Relaxed structures from a DFT study of these cases:
- a Si dangling bond (backed by three Si) with Sb in place of the Si near the interface of HfO2 on Si(001)
- a Si dangling bond (backed by three Si) near the interface of HfO2 on Si(001)

They can include metastable forms and reference structures, such as a clean host or a free molecule. Learned potentials proposed many of the starting structures, and made any amorphous part.

A periodic cell (H3Hf39O90SbSi103, charge -2), relaxed in r2SCAN:
236
Lattice="10.8885 0 0 0 10.8885 0 -0.3885 -0.5417 31.6355" pbc="T T T"
O 1.327 9.328 0.162
Sb 7.537 3.044 0.336
O 1.214 4.145 0.258
Si 7.638 8.368 0.378
Si 0.165 10.467 0.409
Si 5.341 10.678 0.439
Si 2.417 3.06 0.543
Si 5.78 5.017 0.696
Si 0.009 5.187 0.664
Si 2.389 8.202 0.707
Si 1.245 1.299 1.683
Si 9.326 9.463 1.695
Si 6.499 1.28 1.885
Si 3.981 4.085 1.935
Si 6.708 6.782 1.899
Si 3.923 9.476 1.897
Si 9.349 4.042 1.96
Si 1.149 6.735 1.996
Si 8.016 -0.047 3.126
Si 2.553 0.002 3.19
Si 10.734 2.577 3.159
Si 5.286 8.101 3.24
Si 10.622 8.137 3.212
Si 5.217 2.644 3.298
Si 2.597 5.422 3.288
Si 8.045 5.45 3.305
Si 1.195 3.998 4.549
Si 1.155 9.508 4.536
Si 6.667 9.494 4.547
Si 3.873 1.304 4.649
Si 9.358 1.281 4.559
Si 6.632 4.041 4.592
Si 3.921 6.783 4.645
Si 9.381 6.786 4.67
Si 5.292 -0.055 5.926
Si 10.7 -0.053 5.939
Si 8.015 2.667 5.918
Si 10.761 5.385 5.935
Si 2.525 8.151 5.927
Si 2.526 2.676 5.972
Si 5.277 5.399 5.967
Si 7.989 8.149 5.959
Si 1.162 1.312 7.31
Si 6.646 1.311 7.301
Si 3.907 4.039 7.33
Si 9.377 4.034 7.28
Si 1.209 6.756 7.317
Si 6.639 6.778 7.31
Si 3.916 9.484 7.286
Si 9.354 9.488 7.333
Si 2.557 -0.041 8.622
Si 8.026 5.414 8.616
Si 5.258 8.12 8.649
Si 7.993 -0.04 8.68
Si 5.281 2.669 8.659
Si 10.713 2.685 8.656
Si 2.564 5.408 8.69
Si 10.717 8.111 8.664
Si 3.892 1.305 10.012
Si 9.363 1.336 10.026
Si 1.184 4.034 10.041
Si 6.665 4.071 9.976
Si 9.365 6.74 10.032
Si 3.939 6.764 10.049
Si 1.218 9.485 9.995
Si 6.603 9.479 10.029
Si -0.128 -0.023 11.328
Si 8.019 2.74 11.341
Si 7.955 8.076 11.349
Si 5.229 -0.045 11.374
Si 2.55 2.661 11.385
Si 5.314 5.383 11.37
Si 10.735 5.402 11.403
Si 2.567 8.135 11.365
Si 6.579 1.421 12.623
Si 9.361 9.48 12.583
Si 3.951 4.011 12.718
Si 1.261 6.748 12.736
Si 1.199 1.309 12.785
Si 9.376 4.049 12.789
Si 6.636 6.715 12.798
Si 3.888 9.476 12.787
Si 7.994 0.037 13.772
Si 10.698 8.134 13.926
Si 5.273 2.679 14.119
Si 2.668 5.392 14.074
Si 5.231 8.07 14.122
Si 2.546 -0.038 14.177
Si -0.115 2.715 14.152
Si 8.007 5.362 14.187
Si 6.686 9.597 15.127
Si 9.238 1.31 15.275
Si 9.484 6.764 15.387
Si 1.115 9.411 15.404
Si 1.327 4.087 15.507
Si 3.966 1.291 15.561
Si 6.599 4.012 15.586
Si 3.938 6.703 15.621
Si 8.128 8.345 16.387
Si 10.33 10.598 16.518
Si 1.995 7.611 16.616
Si 5.566 -0.022 16.725
Si 0.352 5.869 16.682
Si 7.686 2.281 16.75
Si 2.928 2.964 16.876
Si 5.16 5.192 17.081
O 9.184 9.487 17.189
O 6.643 1.1 17.325
O 7.016 7.647 17.319
O 4.052 4.008 17.594
H 8.39 2.829 17.939
O 10.604 0.423 17.997
H 2.195 8.057 18.016
O 5.026 9.883 17.963
O -0.018 5.422 18.204
O 2.372 2.341 18.3
O 5.756 5.755 18.517
Hf 5.984 8.003 18.985
Hf 9.229 10.235 19.271
Hf 0.993 1.397 19.427
O 7.709 8.997 19.403
O 1.681 10.302 19.539
O 3.917 7.897 19.573
Hf 3.689 10.004 19.684
O 10.58 2.846 19.775
O 8.587 6.167 19.849
O 8.085 0.9 19.873
O 4.324 1.073 19.924
Hf 10.123 4.87 19.937
O 5.964 3.021 20.03
Hf 3.924 3.18 20.145
O 10.107 8.76 20.298
Hf 6.825 4.973 20.412
O 2.474 4.575 20.467
O 8.5 3.786 20.619
O 5.483 9.753 20.632
O 6.514 7.14 20.719
O 10.487 0.388 20.765
Hf 6.245 0.921 20.759
O 4.81 5.079 21.028
O 2.076 1.978 21.052
Hf 3.345 6.635 21.121
Hf 8.371 7.862 21.155
Hf 9.215 2.025 21.352
O 0.34 5.291 21.531
Hf 0.861 9.6 21.464
O 1.521 7.661 21.568
O 2.956 10.085 21.628
O 7.618 9.915 21.891
O 7.323 1.957 22.171
O 4.027 2.909 22.208
Hf 1.667 3.821 22.26
O 4.425 7.682 22.326
O 9.139 6.375 22.42
O -0.226 2.838 22.548
O 6.899 4.969 22.472
O 5.247 0.509 22.641
Hf 3.201 0.895 22.72
Hf 5.695 9.142 22.746
O 3.035 5.449 22.923
O 10.193 8.758 22.853
Hf 0.164 6.782 22.988
Hf 5.016 4.543 23.194
O 7.407 7.977 23.238
O 1.078 -0.223 23.252
O 9.223 0.783 23.403
O 2.041 2.28 23.672
Hf 8.623 9.769 23.708
Hf 7.835 6.024 24.007
Hf 0.212 1.499 24.08
Hf 6.799 1.507 24.083
O 0.865 5.059 24.054
O 1.648 7.749 24.336
O 5.986 3.26 24.365
O 6.674 10.378 24.427
O 3.314 -0.218 24.486
O 5.727 6.006 24.505
O 9.944 6.673 24.837
O 4.968 8.617 24.755
Hf 2.622 6.006 24.94
O 3.67 4.255 25.095
O 8.549 4.438 25.217
Hf 1.672 9.6 25.258
O 0.254 2.879 25.54
O 5.146 1.365 25.614
O 8.86 9.632 25.703
O 0.736 0.422 25.789
O 8.001 1.536 25.766
Hf 10.523 4.826 25.767
O 7.658 7.064 25.833
Hf 4.786 10.302 25.904
Hf 5.68 7.277 26.087
Hf 4.385 3.015 26.422
O 1.418 5.685 26.544
O 3.665 6.86 26.474
Hf 9.421 7.791 26.565
O 0.357 8.729 26.714
O 3.056 9.521 26.784
Hf 7.81 3.301 26.858
O 5.954 4.196 26.897
O 6.232 9.209 27.049
Hf 8.019 -0.129 27.316
Hf 0.487 1.841 27.36
O 2.516 2.704 27.352
O 9.787 3.405 27.364
O 9.902 6.013 27.514
O 9.83 0.513 27.863
O 4.51 0.333 27.962
O 7.121 1.707 28.031
Hf 2.36 6.694 28.115
O 6.123 6.738 28.103
O 8.918 8.915 28.212
O 1.444 0.24 28.549
O 3.687 5.282 28.627
Hf -0.055 9.734 28.694
O 4.754 2.961 28.777
O 7.833 4.347 28.751
Hf 3.141 9.963 28.827
Hf 5.861 4.902 28.892
Hf 10.111 4.648 29.03
O 1.644 8.483 28.993
O 0.543 2.994 29.093
O 6.945 -0.452 29.187
Hf 2.518 3.632 29.167
O 1.222 5.389 29.182
O 4.353 8.415 29.205
Hf 6.342 8.479 29.186
Hf 5.682 1.184 29.315
O 7.482 7.349 30.478
O 10.231 10.238 30.52
O 4.42 -0.069 30.643
O 2.789 2.422 30.737
O 5.267 4.976 30.792
O 9.797 5.121 30.926
H 2.65 6.983 31.181
O 6.072 8.993 31.559

A periodic cell (H3Hf39O90SbSi103, charge -1, net moment 1 μB), relaxed in r2SCAN:
236
Lattice="10.8885 0 0 0 10.8885 0 -0.3885 -0.5417 31.6355" pbc="T T T"
O 1.33 9.331 0.159
Sb 7.545 3.049 0.328
O 1.211 4.142 0.26
Si 7.645 8.373 0.371
Si 0.166 10.468 0.399
Si 5.352 10.685 0.432
Si 2.417 3.06 0.532
Si 5.783 5.02 0.687
Si 0.007 5.186 0.654
Si 2.394 8.203 0.689
Si 1.246 1.299 1.673
Si 9.331 9.464 1.689
Si 6.507 1.287 1.878
Si 3.982 4.086 1.923
Si 6.711 6.785 1.89
Si 3.928 9.477 1.882
Si 9.345 4.041 1.95
Si 1.153 6.736 1.98
Si 8.018 -0.045 3.12
Si 2.556 0 3.178
Si 10.737 2.578 3.15
Si 5.288 8.104 3.231
Si 10.629 8.138 3.204
Si 5.221 2.648 3.289
Si 2.597 5.423 3.277
Si 8.046 5.452 3.297
Si 9.359 1.284 4.549
Si 1.196 4.001 4.539
Si 1.16 9.509 4.526
Si 6.668 9.495 4.539
Si 3.874 1.304 4.634
Si 6.633 4.044 4.583
Si 3.921 6.786 4.632
Si 9.384 6.788 4.658
Si 5.293 -0.055 5.922
Si 10.703 -0.053 5.932
Si 8.013 2.671 5.913
Si 10.761 5.386 5.931
Si 2.525 8.154 5.923
Si 2.526 2.678 5.963
Si 5.277 5.4 5.962
Si 7.991 8.151 5.953
Si 1.164 1.316 7.301
Si 6.645 1.314 7.295
Si 3.905 4.04 7.322
Si 9.375 4.036 7.275
Si 1.208 6.76 7.312
Si 6.639 6.78 7.302
Si 3.915 9.487 7.28
Si 9.355 9.489 7.325
Si 2.555 -0.038 8.621
Si 8.022 5.414 8.616
Si 5.258 8.123 8.646
Si 7.993 -0.039 8.678
Si 5.281 2.672 8.658
Si 10.714 2.688 8.653
Si 2.562 5.408 8.688
Si 10.717 8.114 8.663
Si 3.89 1.308 10.01
Si 9.363 1.339 10.021
Si 1.183 4.035 10.039
Si 6.663 4.072 9.976
Si 9.361 6.742 10.028
Si 3.938 6.766 10.044
Si 1.216 9.489 9.992
Si 6.603 9.48 10.025
Si -0.128 -0.02 11.331
Si 8.018 2.741 11.342
Si 5.229 -0.044 11.376
Si 2.548 2.664 11.388
Si 5.311 5.386 11.372
Si 10.73 5.402 11.403
Si 2.566 8.139 11.364
Si 7.951 8.078 11.353
Si 6.58 1.421 12.623
Si 9.358 9.483 12.583
Si 3.945 4.017 12.72
Si 1.253 6.755 12.73
Si 1.197 1.312 12.788
Si 9.371 4.05 12.79
Si 6.63 6.718 12.801
Si 3.885 9.477 12.787
Si 7.991 0.038 13.786
Si 10.694 8.138 13.938
Si 5.273 2.684 14.123
Si 2.658 5.399 14.081
Si 5.226 8.073 14.129
Si 2.545 -0.038 14.182
Si -0.119 2.717 14.158
Si 8.002 5.363 14.194
Si 6.684 9.593 15.136
Si 9.239 1.312 15.284
Si 9.476 6.763 15.396
Si 1.117 9.412 15.414
Si 1.32 4.087 15.509
Si 3.965 1.295 15.561
Si 6.597 4.015 15.594
Si 3.931 6.71 15.627
Si 8.121 8.342 16.408
Si 10.329 10.598 16.536
Si 1.989 7.612 16.635
Si 5.56 -0.021 16.735
Si 0.344 5.865 16.697
Si 7.685 2.284 16.766
Si 2.92 2.961 16.883
Si 5.152 5.196 17.091
O 9.181 9.485 17.193
O 6.642 1.1 17.325
O 6.998 7.647 17.322
O 4.042 4.011 17.582
O 10.595 0.425 18.006
H 8.387 2.83 17.955
H 2.179 8.05 18.038
O 5.015 9.885 17.961
O -0.019 5.418 18.213
O 2.361 2.331 18.293
O 5.744 5.755 18.523
Hf 5.978 8.002 19.006
Hf 9.225 10.235 19.287
Hf 0.991 1.399 19.442
O 7.71 8.993 19.401
O 1.675 10.3 19.538
O 3.911 7.895 19.572
Hf 3.681 10.004 19.692
O 10.574 2.844 19.778
O 8.58 6.161 19.845
O 8.082 0.902 19.876
O 4.325 1.07 19.924
O 5.967 3.019 20.029
Hf 10.115 4.867 19.951
Hf 3.929 3.177 20.171
O 10.108 8.754 20.298
Hf 6.825 4.967 20.425
O 2.474 4.569 20.471
O 8.5 3.783 20.637
O 5.484 9.743 20.626
O 6.513 7.136 20.73
O 10.484 0.385 20.772
Hf 6.244 0.912 20.764
O 4.81 5.072 21.037
O 2.078 1.976 21.058
Hf 3.34 6.63 21.126
Hf 8.374 7.86 21.16
Hf 9.21 2.019 21.366
O 0.341 5.289 21.535
Hf 0.858 9.593 21.468
O 1.519 7.657 21.569
O 2.952 10.081 21.63
O 7.621 9.911 21.884
O 7.314 1.953 22.177
O 4.035 2.899 22.22
Hf 1.663 3.819 22.268
O 4.421 7.679 22.325
O 9.137 6.367 22.415
O 6.898 4.959 22.481
O 5.243 0.494 22.642
O -0.226 2.837 22.552
Hf 3.198 0.886 22.73
Hf 5.695 9.133 22.747
O 10.189 8.753 22.849
O 3.033 5.446 22.924
Hf 0.161 6.779 22.99
Hf 5.014 4.54 23.205
O 7.41 7.976 23.238
O 1.077 -0.228 23.255
O 9.225 0.782 23.395
O 2.039 2.276 23.675
Hf 8.622 9.77 23.708
Hf 7.834 6.023 24.008
Hf 0.21 1.495 24.083
Hf 6.791 1.504 24.089
O 0.863 5.056 24.054
O 1.642 7.747 24.336
O 5.982 3.26 24.384
O 6.679 10.374 24.426
O 3.308 -0.226 24.49
O 5.726 6.007 24.504
O 9.939 6.671 24.835
O 4.968 8.615 24.752
Hf 2.619 6.006 24.939
O 3.666 4.256 25.09
O 8.547 4.435 25.213
Hf 1.668 9.595 25.26
O 0.252 2.876 25.54
O 5.142 1.357 25.606
O 8.867 9.631 25.701
O 0.731 0.416 25.791
O 8.002 1.535 25.761
Hf 10.519 4.821 25.765
O 7.655 7.061 25.833
Hf 4.784 10.297 25.904
Hf 5.677 7.274 26.085
Hf 4.387 3.014 26.412
O 1.413 5.68 26.541
O 3.66 6.859 26.474
Hf 9.416 7.787 26.564
O 0.357 8.721 26.723
O 3.056 9.514 26.786
Hf 7.806 3.303 26.852
O 5.949 4.201 26.894
O 6.234 9.21 27.046
Hf 8.019 -0.126 27.309
O 2.517 2.704 27.345
Hf 0.486 1.839 27.36
O 9.781 3.401 27.362
O 9.898 6.009 27.511
O 9.828 0.511 27.862
O 4.507 0.334 27.956
O 7.114 1.709 28.019
Hf 2.346 6.691 28.109
O 6.12 6.741 28.1
O 8.911 8.912 28.21
O 1.442 0.238 28.55
O 3.681 5.288 28.628
O 7.828 4.347 28.749
Hf -0.056 9.731 28.686
O 4.751 2.965 28.774
Hf 3.14 9.959 28.821
Hf 5.857 4.906 28.884
Hf 10.105 4.645 29.024
O 1.648 8.48 28.998
O 0.541 2.993 29.09
O 6.947 -0.445 29.184
Hf 2.517 3.633 29.156
O 1.214 5.387 29.181
O 4.372 8.436 29.222
Hf 6.357 8.484 29.175
Hf 5.676 1.185 29.303
O 7.491 7.352 30.476
O 10.224 10.236 30.515
O 4.428 -0.051 30.65
O 2.79 2.424 30.731
O 5.265 4.979 30.789
O 9.788 5.119 30.923
H 2.653 6.983 31.166
O 6.087 9.003 31.566

A periodic cell (H3Hf39O90SbSi103), relaxed in r2SCAN:
236
Lattice="10.8885 0 0 0 10.8885 0 -0.3885 -0.5417 31.6355" pbc="T T T"
O 1.332 9.334 0.161
Sb 7.55 3.051 0.322
O 1.208 4.141 0.265
Si 7.648 8.376 0.368
Si 0.166 10.468 0.395
Si 5.357 10.689 0.429
Si 2.417 3.06 0.525
Si 0.006 5.188 0.65
Si 5.784 5.02 0.684
Si 2.397 8.204 0.68
Si 1.247 1.3 1.666
Si 9.333 9.465 1.686
Si 6.512 1.291 1.872
Si 9.344 4.04 1.942
Si 3.983 4.086 1.917
Si 6.713 6.787 1.884
Si 3.931 9.478 1.873
Si 1.155 6.738 1.971
Si 8.02 -0.043 3.114
Si 10.739 2.58 3.142
Si 2.559 0 3.168
Si 5.29 8.106 3.222
Si 10.633 8.139 3.195
Si 5.224 2.65 3.281
Si 2.598 5.425 3.269
Si 8.047 5.453 3.288
Si 9.36 1.287 4.539
Si 1.197 4.003 4.528
Si 1.162 9.51 4.514
Si 6.669 9.498 4.529
Si 3.876 1.306 4.622
Si 6.634 4.046 4.572
Si 3.922 6.788 4.62
Si 9.385 6.79 4.646
Si 5.294 -0.053 5.914
Si 10.706 -0.052 5.922
Si 8.012 2.674 5.905
Si 10.761 5.387 5.923
Si 2.525 8.156 5.914
Si 7.991 8.152 5.944
Si 2.527 2.68 5.953
Si 5.277 5.401 5.952
Si 1.165 1.318 7.29
Si 6.645 1.316 7.286
Si 3.905 4.041 7.311
Si 9.374 4.039 7.265
Si 1.208 6.762 7.302
Si 6.638 6.781 7.29
Si 3.914 9.489 7.27
Si 9.356 9.49 7.313
Si 2.555 -0.035 8.618
Si 10.715 2.69 8.648
Si 8.019 5.415 8.613
Si 5.258 8.124 8.641
Si 7.994 -0.039 8.674
Si 5.28 2.674 8.656
Si 2.561 5.408 8.684
Si 10.716 8.117 8.66
Si 3.889 1.311 10.007
Si 9.365 1.341 10.014
Si 1.183 4.035 10.034
Si 6.662 4.072 9.975
Si 9.358 6.745 10.022
Si 3.937 6.767 10.038
Si 1.216 9.491 9.987
Si 6.603 9.48 10.019
Si -0.127 -0.017 11.337
Si 8.019 2.74 11.346
Si 5.229 -0.046 11.38
Si 2.547 2.667 11.394
Si 5.309 5.388 11.377
Si 10.724 5.401 11.405
Si 2.565 8.142 11.367
Si 7.948 8.079 11.36
Si 6.583 1.419 12.627
Si 9.356 9.486 12.586
Si 3.94 4.025 12.726
Si 1.243 6.763 12.726
Si 1.197 1.315 12.794
Si 9.367 4.051 12.794
Si 6.626 6.72 12.808
Si 3.885 9.477 12.791
Si 7.989 0.037 13.81
Si 10.691 8.142 13.96
Si 5.274 2.688 14.136
Si 2.648 5.407 14.096
Si 5.222 8.077 14.144
Si 2.545 -0.038 14.195
Si -0.124 2.718 14.169
Si 7.999 5.362 14.208
Si 6.685 9.587 15.155
Si 9.242 1.312 15.303
Si 9.47 6.761 15.414
Si 1.121 9.412 15.433
Si 1.313 4.086 15.517
Si 3.964 1.298 15.568
Si 6.597 4.016 15.611
Si 3.924 6.717 15.641
Si 8.115 8.337 16.438
Si 10.329 10.596 16.562
Si 0.339 5.86 16.72
Si 1.985 7.612 16.663
Si 5.555 -0.02 16.753
Si 7.687 2.286 16.791
Si 2.912 2.957 16.893
Si 5.144 5.199 17.109
O 9.181 9.48 17.202
O 6.641 1.1 17.33
O 6.979 7.644 17.331
O 4.03 4.013 17.572
O 10.586 0.426 18.022
H 8.389 2.83 17.979
O 5.003 9.887 17.965
H 2.166 8.043 18.068
O -0.018 5.413 18.23
O 2.344 2.318 18.285
O 5.729 5.756 18.535
Hf 5.97 8.002 19.034
Hf 9.222 10.236 19.31
O 7.71 8.989 19.404
Hf 0.99 1.401 19.465
O 1.669 10.298 19.543
O 3.905 7.894 19.578
Hf 3.674 10.005 19.708
O 10.569 2.844 19.787
O 8.573 6.155 19.846
O 8.08 0.906 19.883
O 4.329 1.067 19.928
O 5.972 3.019 20.032
Hf 10.109 4.864 19.974
Hf 3.939 3.174 20.209
O 10.108 8.749 20.305
Hf 6.826 4.96 20.447
O 2.478 4.563 20.483
O 5.485 9.732 20.625
O 8.501 3.782 20.662
O 6.513 7.132 20.745
O 10.481 0.382 20.785
Hf 6.244 0.899 20.777
O 2.084 1.975 21.07
O 4.812 5.066 21.055
Hf 3.335 6.625 21.139
Hf 8.377 7.858 21.172
Hf 9.206 2.014 21.387
O 0.345 5.289 21.545
Hf 0.856 9.588 21.48
O 1.519 7.655 21.577
O 2.949 10.078 21.638
O 7.623 9.911 21.883
O 7.305 1.948 22.188
O 4.046 2.887 22.242
Hf 1.659 3.82 22.285
O 4.418 7.678 22.332
O 9.137 6.362 22.416
O 6.899 4.952 22.497
O 5.239 0.476 22.648
O -0.226 2.837 22.561
Hf 3.194 0.876 22.75
Hf 5.696 9.126 22.759
O 3.032 5.444 22.933
O 10.187 8.75 22.853
Hf 0.16 6.779 23
Hf 5.015 4.54 23.225
O 7.415 7.977 23.243
O 1.077 -0.229 23.262
O 9.227 0.783 23.396
O 2.038 2.274 23.685
Hf 8.622 9.771 23.716
Hf 7.837 6.022 24.018
Hf 0.209 1.493 24.094
Hf 6.786 1.503 24.102
O 0.862 5.054 24.061
O 1.638 7.746 24.343
O 5.984 3.262 24.409
O 6.684 10.371 24.433
O 3.304 -0.232 24.502
O 5.728 6.01 24.511
O 9.936 6.67 24.839
O 4.969 8.615 24.756
Hf 2.617 6.008 24.949
O 3.667 4.258 25.096
O 8.548 4.435 25.217
Hf 1.664 9.591 25.273
O 0.252 2.875 25.548
O 5.137 1.352 25.605
O 8.875 9.632 25.706
O 0.728 0.413 25.8
O 8.006 1.535 25.763
Hf 10.518 4.819 25.771
O 7.654 7.061 25.84
Hf 4.782 10.294 25.913
Hf 5.676 7.274 26.093
Hf 4.39 3.014 26.414
O 1.411 5.679 26.547
O 3.658 6.861 26.479
Hf 9.413 7.786 26.572
O 0.359 8.716 26.736
O 3.055 9.508 26.796
Hf 7.804 3.305 26.855
O 5.947 4.207 26.9
O 6.235 9.21 27.05
Hf 8.02 -0.123 27.312
O 2.517 2.706 27.346
Hf 0.486 1.839 27.368
O 9.779 3.401 27.367
O 9.897 6.007 27.515
O 9.828 0.511 27.869
O 4.503 0.337 27.958
O 7.108 1.712 28.016
Hf 2.339 6.692 28.113
O 6.12 6.744 28.105
O 8.907 8.912 28.215
O 1.441 0.238 28.557
O 3.678 5.294 28.634
Hf -0.056 9.731 28.688
O 4.749 2.97 28.777
O 7.825 4.347 28.755
Hf 3.138 9.958 28.827
Hf 5.857 4.909 28.885
Hf 10.103 4.644 29.026
O 1.65 8.482 29.009
O 0.542 2.995 29.095
O 6.948 -0.438 29.187
Hf 2.519 3.636 29.154
O 1.211 5.389 29.187
O 4.382 8.448 29.237
Hf 6.364 8.489 29.173
Hf 5.672 1.188 29.299
O 7.496 7.353 30.477
O 10.217 10.238 30.518
O 4.429 -0.041 30.657
O 2.792 2.425 30.73
O 5.26 4.982 30.792
O 9.782 5.123 30.927
H 2.66 6.983 31.161
O 6.094 9.009 31.574

A periodic cell (H3Hf39O90SbSi103), relaxed in HSE06:
236
Lattice="10.8885 0 0 0 10.8885 0 -0.3885 -0.5417 31.6355" pbc="T T T"
O 1.342 9.348 0.193
O 1.207 4.141 0.305
Sb 7.544 3.068 0.369
Si 7.653 8.397 0.391
Si 0.179 10.482 0.408
Si 2.423 3.072 0.55
Si 5.37 10.707 0.451
Si 5.795 5.029 0.706
Si 0.012 5.197 0.666
Si 2.404 8.22 0.713
Si 1.253 1.312 1.686
Si 9.342 9.483 1.702
Si 6.516 1.304 1.903
Si 3.99 4.099 1.937
Si 6.717 6.802 1.901
Si 3.938 9.497 1.896
Si 9.347 4.055 1.96
Si 1.158 6.748 1.99
Si 8.029 -0.03 3.132
Si 2.563 0.015 3.187
Si 10.743 2.592 3.155
Si 5.295 8.12 3.238
Si 10.636 8.152 3.209
Si 5.225 2.664 3.301
Si 2.603 5.437 3.284
Si 8.05 5.468 3.302
Si 1.202 4.014 4.538
Si 1.167 9.521 4.525
Si 6.676 9.509 4.54
Si 3.879 1.319 4.639
Si 9.366 1.301 4.553
Si 6.638 4.06 4.584
Si 3.926 6.801 4.633
Si 9.389 6.803 4.658
Si 5.299 -0.042 5.921
Si 10.71 -0.041 5.93
Si 8.016 2.686 5.912
Si 10.766 5.398 5.929
Si 2.528 8.167 5.922
Si 2.529 2.693 5.963
Si 5.28 5.413 5.96
Si 7.995 8.163 5.954
Si 1.169 1.329 7.295
Si 6.649 1.328 7.29
Si 9.378 4.05 7.268
Si 3.909 4.052 7.316
Si 1.212 6.772 7.306
Si 6.642 6.792 7.295
Si 3.918 9.5 7.273
Si 9.36 9.502 7.318
Si 2.559 -0.025 8.617
Si 10.718 2.7 8.648
Si 8.023 5.425 8.612
Si 5.261 8.134 8.642
Si 7.997 -0.028 8.674
Si 5.284 2.684 8.656
Si 2.564 5.419 8.685
Si 10.72 8.126 8.66
Si 3.894 1.319 10.003
Si 9.368 1.351 10.011
Si 1.186 4.044 10.03
Si 6.666 4.081 9.97
Si 3.941 6.777 10.035
Si 9.361 6.754 10.018
Si 1.22 9.501 9.983
Si 6.606 9.49 10.016
Si -0.124 -0.009 11.33
Si 8.023 2.75 11.338
Si 7.95 8.087 11.35
Si 5.232 -0.037 11.374
Si 2.549 2.674 11.384
Si 5.312 5.397 11.369
Si 10.727 5.409 11.398
Si 2.568 8.152 11.359
Si 6.587 1.428 12.616
Si 9.358 9.493 12.573
Si 3.941 4.031 12.71
Si 1.246 6.771 12.715
Si 1.2 1.322 12.783
Si 9.37 4.059 12.785
Si 6.63 6.729 12.795
Si 3.887 9.485 12.781
Si 7.992 0.043 13.794
Si 10.693 8.149 13.944
Si 5.276 2.697 14.116
Si 2.65 5.412 14.076
Si 5.225 8.083 14.128
Si 2.547 -0.031 14.181
Si -0.12 2.725 14.154
Si 8.002 5.373 14.192
Si 6.685 9.595 15.14
Si 9.248 1.316 15.284
Si 9.472 6.772 15.397
Si 1.121 9.417 15.414
Si 3.969 1.307 15.545
Si 1.317 4.094 15.496
Si 6.597 4.028 15.586
Si 3.926 6.718 15.614
Si 8.12 8.351 16.423
Si 1.987 7.61 16.632
Si 10.331 10.6 16.551
Si 5.556 -0.008 16.734
Si 0.338 5.864 16.698
Si 7.687 2.295 16.754
Si 2.917 2.966 16.869
Si 5.146 5.207 17.089
O 9.184 9.491 17.19
O 6.642 1.115 17.293
O 6.987 7.67 17.323
O 4.033 4.022 17.537
H 8.385 2.834 17.946
O 10.596 0.423 18.012
H 2.185 8.034 18.036
O 5.008 9.914 17.957
O -0.024 5.418 18.205
O 2.344 2.319 18.252
O 5.731 5.764 18.512
Hf 5.984 8.011 19.029
Hf 9.234 10.242 19.305
O 7.728 8.987 19.408
Hf 1.007 1.409 19.452
O 1.688 10.313 19.54
O 3.92 7.914 19.575
Hf 3.694 10.022 19.711
O 10.584 2.848 19.783
O 8.093 0.904 19.891
O 4.344 1.083 19.945
O 8.592 6.155 19.859
Hf 10.126 4.866 19.961
O 5.984 3.027 20.056
Hf 3.955 3.189 20.23
O 10.117 8.765 20.311
O 2.498 4.583 20.491
Hf 6.844 4.966 20.459
O 5.503 9.748 20.623
O 8.52 3.786 20.655
O 6.528 7.129 20.73
O 10.5 0.393 20.77
Hf 6.258 0.911 20.788
O 2.102 1.999 21.056
O 4.829 5.077 21.062
Hf 3.353 6.641 21.142
Hf 8.386 7.862 21.171
Hf 9.225 2.02 21.381
O 0.353 5.296 21.54
Hf 0.867 9.599 21.476
O 1.532 7.665 21.578
O 2.957 10.093 21.632
O 7.633 9.908 21.892
O 7.331 1.945 22.201
O 4.05 2.906 22.251
Hf 1.67 3.834 22.285
O 4.437 7.694 22.329
O 9.152 6.379 22.426
O 6.914 4.957 22.505
O -0.21 2.841 22.557
O 5.25 0.489 22.651
Hf 3.202 0.885 22.748
Hf 5.712 9.139 22.765
O 3.049 5.465 22.934
O 10.208 8.762 22.856
Hf 0.172 6.79 23
Hf 5.025 4.558 23.231
O 7.429 7.982 23.243
O 1.102 -0.214 23.259
O 9.258 0.779 23.395
O 2.049 2.284 23.676
Hf 8.635 9.777 23.716
Hf 7.856 6.031 24.027
Hf 0.226 1.503 24.092
Hf 6.788 1.511 24.113
O 0.88 5.07 24.062
O 1.648 7.758 24.346
O 5.964 3.261 24.416
O 6.701 10.381 24.426
O 3.326 -0.227 24.501
O 5.756 6.015 24.52
O 9.952 6.672 24.844
O 4.995 8.62 24.765
Hf 2.626 6.024 24.949
O 3.683 4.282 25.092
O 8.566 4.441 25.233
Hf 1.683 9.606 25.27
O 5.154 1.351 25.623
O 0.267 2.881 25.55
O 8.884 9.633 25.707
O 0.753 0.427 25.794
O 8.009 1.542 25.769
Hf 10.536 4.826 25.776
O 7.676 7.07 25.844
Hf 4.799 10.295 25.919
Hf 5.7 7.278 26.103
Hf 4.415 3.031 26.398
O 1.431 5.691 26.55
O 3.675 6.869 26.481
Hf 9.438 7.794 26.572
O 0.372 8.737 26.733
O 3.072 9.524 26.794
Hf 7.833 3.307 26.877
O 5.973 4.197 26.916
O 6.249 9.206 27.057
Hf 8.05 -0.121 27.321
O 2.55 2.712 27.347
Hf 0.517 1.846 27.366
O 9.811 3.415 27.374
O 9.924 6.015 27.52
O 9.859 0.517 27.867
O 4.537 0.325 27.973
O 7.149 1.709 28.036
Hf 2.366 6.688 28.116
O 6.136 6.742 28.117
O 8.94 8.924 28.213
O 1.466 0.241 28.557
O 3.705 5.288 28.635
Hf -0.031 9.74 28.691
O 4.775 2.963 28.794
O 7.847 4.347 28.761
Hf 3.159 9.962 28.823
Hf 5.875 4.901 28.9
Hf 10.138 4.652 29.032
O 1.673 8.482 28.999
O 0.575 3.002 29.089
O 6.973 -0.445 29.188
Hf 2.55 3.633 29.16
O 1.246 5.386 29.193
O 4.397 8.455 29.247
Hf 6.374 8.491 29.179
Hf 5.705 1.183 29.308
O 7.499 7.379 30.503
O 10.25 10.245 30.526
O 4.462 -0.026 30.674
O 2.793 2.446 30.757
O 5.285 4.971 30.808
O 9.81 5.121 30.932
H 2.666 7.001 31.195
O 6.104 9.028 31.611
